Relaxed structures: Fd-3m La2Hf2O7(110) on Cc Cu2GeSe3(010)

1 cell of La2Hf2O7(110) on 2 of Cu2GeSe3(010), with [1-10] along [101]; the film is strained by +3.6% and +2.7% in the plane and −2.0% along its normal. The learned potential PET-MAD placed the film on the substrate, for up to three pairs of terminations. DFT then relaxed up to 6 Å on each side of the interface, with the rest of the substrate held and the rest of the film rigid, and the same atoms of each slab alone.

The interface (32 Cu, 16 Ge, 20 Hf, 20 La, 70 O and 48 Se atoms), relaxed in r2SCAN+rVV10:
206
Lattice="-4.5255 6.4211 0 -8.9833 -6.4211 0 0 0 56" pbc="T T F"
Se -9.167 0.842 6.756
Se -2.412 0.841 6.756
Se -6.918 -2.438 6.85
Se -4.689 3.983 6.85
Ge -4.931 -3.416 7.52
Ge -2.702 3.005 7.52
Cu -7.264 -0.235 7.648
Cu -0.509 -0.234 7.648
Cu -10.108 0.118 8.85
Cu -3.354 0.118 8.85
Cu -7.948 -3.128 8.927
Cu -5.719 3.293 8.927
Se -7.903 -5.548 8.995
Se -10.214 -2.309 8.958
Se -3.46 -2.309 8.958
Se -5.674 0.874 8.995
Cu -4.514 -3.216 10.921
Se -6.797 -2.346 10.92
Ge -6.862 0.155 10.895
Ge -0.108 0.155 10.895
Se -9.137 0.816 10.935
Se -2.382 0.816 10.935
Cu -2.285 3.204 10.921
Se -4.568 4.075 10.92
Se -7.89 -5.561 12.925
Ge -7.999 -3.069 12.949
Se -10.265 -2.385 12.923
Se -3.511 -2.385 12.923
Cu -10.145 0 12.933
Cu -3.391 0 12.933
Se -5.661 0.86 12.925
Ge -5.77 3.352 12.949
Cu -6.842 0.034 14.839
Cu -0.087 0.034 14.839
Cu -4.579 -3.177 14.906
Se -6.814 -2.346 14.867
Se -9.077 0.865 14.879
Se -2.323 0.865 14.879
Cu -2.35 3.244 14.906
Se -4.586 4.075 14.867
Se -8.003 -5.595 16.822
Cu -7.882 -3.21 16.813
Se -10.152 -2.351 16.821
Se -3.398 -2.351 16.821
Ge -10.262 0.141 16.796
Ge -3.507 0.141 16.796
Se -5.774 0.826 16.822
Cu -5.654 3.211 16.813
Ge -4.622 -3.069 18.841
Se -6.888 -2.385 18.815
Cu -6.768 0 18.824
Cu -0.014 0 18.824
Se -9.038 0.86 18.816
Se -2.284 0.86 18.816
Ge -2.393 3.352 18.841
Se -4.659 4.036 18.815
Cu -10.219 0.034 20.731
Cu -3.464 0.034 20.731
Se -7.929 -5.556 20.77
Cu -7.956 -3.177 20.798
Se -10.192 -2.346 20.758
Se -3.437 -2.346 20.758
Se -5.7 0.865 20.77
Cu -5.727 3.244 20.798
Cu -4.505 -3.21 22.704
Se -6.775 -2.351 22.712
Ge -6.884 0.141 22.688
Ge -0.13 0.141 22.688
Se -9.151 0.826 22.714
Se -2.397 0.826 22.714
Cu -2.276 3.211 22.704
Se -4.546 4.07 22.712
Se -7.905 -5.575 24.708
Se -10.295 -2.41 24.717
Se -3.492 -2.357 24.665
Cu -10.174 -0.042 24.693
Cu -3.419 0.028 24.732
Se -5.693 0.846 24.745
Ge -7.994 -3.048 24.754
Ge -5.771 3.327 24.75
Cu -0.205 -0.046 26.528
Se -6.693 -2.261 26.588
Se -9.127 0.846 26.633
Cu -9.041 3.19 26.625
Se -2.41 0.831 26.722
Cu -2.386 3.231 26.733
Se -4.634 4.018 26.711
Cu -6.88 0.127 26.804
Cu -8.179 -3.404 27.975
Se -8.049 -5.661 28.431
Se -10.09 -2.193 28.472
Ge -3.589 -0.171 28.585
Se -3.671 -2.527 28.702
Cu -5.879 3.231 28.659
Ge -10.162 0.256 28.776
Se -5.749 0.795 28.812
O -2.686 0.291 30.062
O -5.223 4.038 30.35
La -2.882 3.173 30.614
Hf -0.657 -0.293 30.662
O -9.623 -4.691 31.133
O -12.23 -0.798 31.088
O -10.413 -2.344 32.439
O -1.406 -0.708 32.437
O -4.007 2.183 32.41
La -6.37 2.924 32.355
O -3.939 -2.546 32.547
La -4.189 -0.258 32.45
O -6.472 0.474 32.458
O -6.993 -4.739 32.621
Hf -8.764 -3.66 32.614
Hf -11.045 -0.324 32.641
O -7.677 -2.306 33.764
O -9.465 0.246 33.8
La -5.301 -3.529 34.038
O -9.614 -4.564 34.111
O -12.22 -0.849 34.097
Hf -7.412 -0.21 34.142
Hf -0.835 -0.338 34.377
La -3.092 2.874 34.381
O -5.455 -0.799 34.638
O -2.801 0.208 34.624
O -5.495 4.043 34.611
O -7.328 1.834 34.66
O -6.358 -4.287 36.12
O -8.19 -0.767 36.107
O -4.542 1.842 36.142
O -9.013 -6.178 36.159
La -8.575 -3.423 36.206
O -10.809 -2.629 36.187
O -3.637 -2.332 36.234
La -10.798 -0.251 36.214
Hf -4.14 -0.31 36.166
Hf -6.432 2.93 36.152
O -5.458 -0.77 37.675
O -2.777 0.239 37.676
O -7.3 1.837 37.677
O -5.458 4.056 37.673
La -5.233 -3.475 38.011
Hf -7.492 -0.265 38.011
Hf -0.74 -0.264 38.01
La -3.005 2.945 38.009
O -9.532 -4.582 38.346
O -7.689 -2.365 38.348
O -12.211 -0.77 38.346
O -9.53 0.24 38.347
O -6.779 -4.584 39.869
Hf -8.612 -3.476 39.871
O -4.085 -2.649 39.87
O -10.441 -2.367 39.873
O -1.463 -0.779 39.871
Hf -10.872 -0.264 39.87
La -4.118 -0.265 39.87
O -6.768 0.25 39.87
O -4.15 2.122 39.871
La -6.381 2.947 39.87
O -9.529 -4.584 41.396
O -7.687 -2.365 41.393
O -12.212 -0.77 41.395
O -9.532 0.239 41.396
La -5.234 -3.476 41.728
Hf -7.494 -0.264 41.73
Hf -0.738 -0.265 41.731
La -3.004 2.946 41.731
O -5.457 -0.769 42.066
O -2.776 0.241 42.067
O -7.303 1.839 42.066
O -5.46 4.056 42.068
O -8.997 -6.171 43.59
O -6.379 -4.299 43.591
La -8.61 -3.474 43.59
O -10.839 -2.649 43.59
O -3.686 -2.367 43.593
O -8.217 -0.779 43.59
La -10.872 -0.264 43.589
Hf -4.117 -0.264 43.59
O -4.55 1.837 43.589
Hf -6.383 2.945 43.591
O -5.451 -0.751 45.1
O -2.776 0.266 45.092
O -7.306 1.826 45.075
O -5.442 4.051 45.092
Hf -0.825 -0.326 45.347
La -3.122 2.888 45.361
Hf -7.422 -0.197 45.6
O -9.593 -4.58 45.696
La -5.222 -3.518 45.651
O -12.236 -0.853 45.707
O -7.679 -2.311 45.977
O -9.478 0.214 45.993
O -6.95 -4.723 47.145
Hf -8.695 -3.658 47.168
O -3.947 -2.551 47.225
O -1.435 -0.754 47.224
Hf -11.094 -0.336 47.208
La -4.172 -0.247 47.324
O -6.479 0.456 47.322
O -10.381 -2.343 47.424
O -3.95 2.233 47.359
La -6.35 2.972 47.434
O -9.49 -4.588 48.788
O -12.295 -0.632 48.787
Hf -0.844 -0.39 49.019
La -2.678 2.791 49.123
O -2.737 0.477 49.338
O -5.491 4.067 49.355

The strained slab of Fd-3m La2Hf2O7(110) alone (20 Hf, 20 La and 70 O atoms), relaxed in r2SCAN+rVV10:
110
Lattice="-4.5255 6.4211 0 -8.9833 -6.4211 0 0 0 32" pbc="T T F"
O -2.716 0.29 6.521
O -5.188 4.088 6.562
La -2.958 3.325 6.76
Hf -0.835 -0.258 6.861
O -9.416 -4.621 7.088
O -12.146 -0.661 7.053
O -10.402 -2.291 8.47
La -4.013 -0.164 8.467
O -6.395 0.562 8.531
O -3.931 2.327 8.526
La -6.31 3.002 8.546
O -3.903 -2.49 8.602
O -6.956 -4.668 8.737
Hf -8.731 -3.611 8.68
O -1.356 -0.679 8.66
Hf -11.053 -0.249 8.707
O -7.633 -2.217 9.76
O -9.429 0.276 9.848
La -5.291 -3.397 10.125
O -9.584 -4.511 10.187
O -12.194 -0.788 10.193
Hf -7.353 -0.14 10.197
La -3.048 2.926 10.533
Hf -0.78 -0.272 10.564
O -5.439 -0.762 10.77
O -2.749 0.287 10.778
O -7.277 1.895 10.758
O -5.441 4.107 10.783
O -6.305 -4.228 12.217
O -8.157 -0.68 12.206
O -8.963 -6.052 12.302
O -10.75 -2.578 12.308
O -3.603 -2.278 12.35
Hf -4.12 -0.26 12.277
La -10.636 -0.199 12.281
O -4.514 1.894 12.273
Hf -6.404 2.977 12.282
La -8.545 -3.459 12.352
O -5.428 -0.716 13.797
O -2.748 0.293 13.799
O -7.271 1.892 13.799
O -5.428 4.11 13.796
La -5.203 -3.421 14.133
Hf -7.463 -0.21 14.134
Hf -0.711 -0.21 14.133
La -2.976 3 14.131
O -9.502 -4.528 14.468
O -7.659 -2.31 14.471
O -12.182 -0.715 14.468
O -9.501 0.295 14.47
O -6.749 -4.529 15.992
Hf -8.583 -3.421 15.993
O -4.055 -2.594 15.993
O -10.411 -2.313 15.996
O -1.433 -0.725 15.993
Hf -10.842 -0.21 15.993
La -4.088 -0.21 15.992
O -6.738 0.304 15.993
O -4.12 2.176 15.994
La -6.351 3.002 15.993
O -9.5 -4.529 17.519
O -7.657 -2.311 17.515
O -12.182 -0.716 17.517
O -9.502 0.293 17.518
La -5.205 -3.421 17.851
Hf -7.465 -0.21 17.853
Hf -0.708 -0.21 17.854
La -2.974 3 17.853
O -5.427 -0.715 18.188
O -2.746 0.295 18.189
O -7.273 1.893 18.188
O -5.43 4.111 18.19
O -8.967 -6.117 19.712
O -6.349 -4.245 19.713
La -8.58 -3.419 19.712
O -10.81 -2.594 19.712
O -3.656 -2.313 19.716
O -8.188 -0.725 19.713
La -10.842 -0.21 19.712
Hf -4.088 -0.21 19.712
O -4.52 1.892 19.712
Hf -6.354 3 19.713
O -5.421 -0.697 21.223
O -2.747 0.32 21.215
O -7.276 1.881 21.197
O -5.413 4.106 21.214
Hf -0.796 -0.271 21.469
La -3.092 2.943 21.483
Hf -7.392 -0.143 21.723
O -9.564 -4.526 21.818
La -5.193 -3.463 21.774
O -12.207 -0.798 21.83
O -7.65 -2.257 22.099
O -9.448 0.268 22.115
O -6.92 -4.668 23.268
Hf -8.665 -3.604 23.29
O -3.918 -2.497 23.348
O -1.405 -0.7 23.346
Hf -11.064 -0.282 23.33
La -4.142 -0.193 23.447
O -6.449 0.511 23.445
O -10.352 -2.289 23.547
O -3.92 2.287 23.481
La -6.32 3.027 23.556
O -9.461 -4.533 24.91
O -12.265 -0.578 24.909
Hf -0.815 -0.336 25.142
La -2.648 2.845 25.245
O -2.707 0.532 25.46
O -5.461 4.121 25.477
